Relaxed crystal structures

Cs2NiI4 (P4/mmm), relaxed in r2SCAN+rVV10:
{"group": "P4/mmm", "cell": {"a": 8.159, "c": 5.095}, "sites": [["Cs", "2e", 0, 0.5, 0.5], ["Ni", "1a", 0, 0, 0], ["I", "4j", 0.2206, 0.2206, 0]]}

Cs2PdI4 (Immm), relaxed in r2SCAN+rVV10:
{"group": "Immm", "cell": {"a": 14.959, "b": 8.524, "c": 5.841}, "sites": [["Cs", "4e", 0.3461, 0, 0], ["Pd", "2a", 0, 0, 0], ["I", "8n", 0.1244, 0.2188, 0]]}

Na2PdCl4 (C2/m), relaxed in r2SCAN+rVV10:
{"group": "C2/m", "cell": {"a": 7.982, "b": 10.448, "c": 3.901, "beta": 91.41}, "sites": [["Na", "4f", 0.25, 0.25, 0.5], ["Pd", "2a", 0, 0, 0], ["Cl", "4g", 0, 0.2227, 0], ["Cl", "4i", 0.2578, 0, 0.2891]]}

Na2PdCl4 (Cmmm), relaxed in r2SCAN+rVV10:
{"group": "Cmmm", "cell": {"a": 7.742, "b": 11.687, "c": 3.568}, "sites": [["Na", "4f", 0.25, 0.25, 0.5], ["Pd", "2a", 0, 0, 0], ["Cl", "4i", 0, 0.2765, 0], ["Cl", "4h", 0.1998, 0, 0.5]]}

Na2PdBr4 (C2/m), relaxed in r2SCAN+rVV10:
{"group": "C2/m", "cell": {"a": 8.313, "b": 11.068, "c": 4.147, "beta": 91.4}, "sites": [["Na", "4f", 0.25, 0.25, 0.5], ["Pd", "2a", 0, 0, 0], ["Br", "4g", 0, 0.2227, 0], ["Br", "4i", 0.2589, 0, 0.3031]]}
